Relaxed surfaces of Ta2CB2 (P-6m2)

Miller indices refer to the conventional cell with roughly a = 3.0 Å, c = 6.2 Å. A slab's termination, or an adsorbate's site, needn't be the most stable one. Unless it was free, the lattice is the bulk crystal's, which may come from another functional.

A (10-11) slab (12 B, 6 C and 12 Ta atoms), relaxed in r2SCAN with the first 10 atoms held:
30
Lattice="3.0575 0 0 1.5287 6.7404 0 0 0 28.4496" pbc="T T F"
Ta 3.057 2.302 12.32
B 1.529 0.423 12.477
B 3.057 0.076 13.289
Ta 3.057 4.938 13.446
C 1.529 3.273 13.695
Ta 1.529 1.262 14.755
B 1.529 6.123 14.912
B 3.057 5.776 15.724
Ta 1.529 3.898 15.881
C 3.057 2.233 16.13
B 1.529 2.481 7.606
Ta 3.057 4.212 7.577
B 3.057 2.027 8.219
Ta 1.529 0.294 8.654
C 1.529 5.396 8.661
Ta 1.529 3.35 9.883
B 3.057 1.47 10.052
B 1.529 1.133 10.842
Ta 1.529 5.99 11.015
C 3.057 4.331 11.256
Ta 3.057 0.21 17.21
B 3.057 5.079 17.36
B 1.529 4.722 18.191
Ta 3.057 2.87 18.275
C 1.529 1.222 18.557
Ta 3.057 5.894 19.707
B 1.529 4.048 19.941
B 3.057 3.553 20.583
C 3.057 0.29 20.731
Ta 1.529 1.784 20.669

A (10-12) slab (12 B, 6 C and 12 Ta atoms), relaxed in r2SCAN with the first 10 atoms held:
30
Lattice="3.0575 0 0 0 8.1527 0 0 0 25.6369" pbc="T T F"
B 0 0.063 11.476
C 1.529 4.139 11.476
Ta 0 5.802 11.736
Ta 1.529 1.903 11.888
B 1.529 7.642 12.147
C 0 2.419 13.49
B 1.529 6.496 13.49
Ta 1.529 4.082 13.749
Ta 0 0.183 13.901
B 0 5.922 14.161
B 0 3.601 7.454
C 1.529 7.644 7.528
Ta 0 0.927 7.76
B 1.529 2.981 7.918
Ta 1.529 5.387 7.875
B 1.529 1.809 9.428
C 0 5.837 9.476
Ta 1.529 7.525 9.74
Ta 0 3.626 9.852
B 0 1.222 10.101
C 1.529 0.699 15.549
B 0 4.751 15.502
Ta 0 2.375 15.757
Ta 1.529 6.595 15.898
B 1.529 4.168 16.189
C 0 7.073 17.508
Ta 1.529 0.6 17.709
B 1.529 3.036 17.764
Ta 0 4.914 17.805
B 0 2.306 18.145

A (20-23) slab (20 B, 10 C and 20 Ta atoms), relaxed in r2SCAN with the first 20 atoms held:
50
Lattice="3.0575 0 0 1.5287 14.7237 0 0 0 25.6756" pbc="T T F"
B 1.529 7.352 10.794
Ta 3.057 9.231 10.95
C 3.057 3.314 11.352
Ta 1.529 4.997 11.382
B 3.057 6.876 11.537
B 3.057 14 11.909
Ta 3.057 1.155 12.065
C 1.529 9.962 12.466
Ta 3.057 11.645 12.496
B 1.529 13.524 12.652
B 3.057 5.924 13.024
Ta 1.529 7.803 13.179
C 1.529 1.886 13.581
Ta 3.057 3.569 13.611
B 1.529 5.448 13.767
B 1.529 12.571 14.138
Ta 3.057 14.45 14.294
C 3.057 8.533 14.696
Ta 1.529 10.216 14.726
B 3.057 12.095 14.881
B 1.529 2.047 7.449
Ta 3.057 3.771 7.731
B 3.057 1.485 8.002
C 1.529 12.817 8.085
Ta 3.057 14.273 8.118
B 3.057 8.875 8.566
Ta 1.529 10.701 8.741
C 1.529 4.872 8.871
B 1.529 8.316 9.049
Ta 3.057 6.487 9.215
B 3.057 0.666 9.662
Ta 1.529 2.539 9.845
C 3.057 11.354 10.263
Ta 1.529 13.054 10.301
B 1.529 0.196 10.399
B 1.529 4.474 15.239
Ta 3.057 6.35 15.387
C 3.057 0.495 15.809
Ta 1.529 2.167 15.821
B 3.057 3.997 16.004
B 3.057 11.089 16.531
Ta 1.529 12.991 16.603
C 1.529 7.053 16.9
Ta 3.057 8.73 16.878
B 1.529 10.459 17.077
Ta 1.529 4.953 17.494
B 3.057 3.154 17.755
C 3.057 13.964 17.794
Ta 3.057 0.724 17.983
B 1.529 2.516 18.221

A (20-21) slab (16 B, 8 C and 16 Ta atoms), relaxed in r2SCAN with the first 17 atoms held:
40
Lattice="3.0575 0 0 1.5287 12.6766 0 0 0 25.9052" pbc="T T F"
Ta 1.529 10.169 10.819
B 1.529 2.109 10.903
B 3.057 8.355 11.334
Ta 3.057 0.295 11.418
C 3.057 11.386 11.982
Ta 3.057 3.554 12.114
B 1.529 8.171 12.197
B 1.529 1.74 12.629
Ta 3.057 6.357 12.712
C 1.529 4.771 13.276
Ta 3.057 9.616 13.409
B 3.057 1.556 13.492
B 1.529 7.802 13.924
Ta 3.057 12.419 14.007
C 1.529 10.833 14.571
Ta 1.529 3.001 14.703
B 3.057 7.618 14.787
B 1.529 2.756 7.706
B 3.057 2.655 8.246
Ta 3.057 10.588 8.374
B 1.529 8.895 8.747
Ta 1.529 0.853 8.907
C 1.529 11.937 9.278
B 3.057 8.574 9.428
Ta 1.529 4.025 9.567
B 3.058 2.281 10.052
Ta 1.529 6.967 10.194
C 3.058 5.343 10.546
B 3.058 1.18 15.245
Ta 1.529 5.811 15.254
C 3.057 4.23 15.866
B 1.529 0.987 16.126
Ta 1.529 9.043 16.078
Ta 1.529 11.789 16.549
B 3.058 7.279 16.662
C 3.058 10.393 16.886
Ta 3.058 2.513 17.285
B 1.529 6.908 17.381
Ta 3.058 5.209 17.812
C 1.529 3.669 18.166
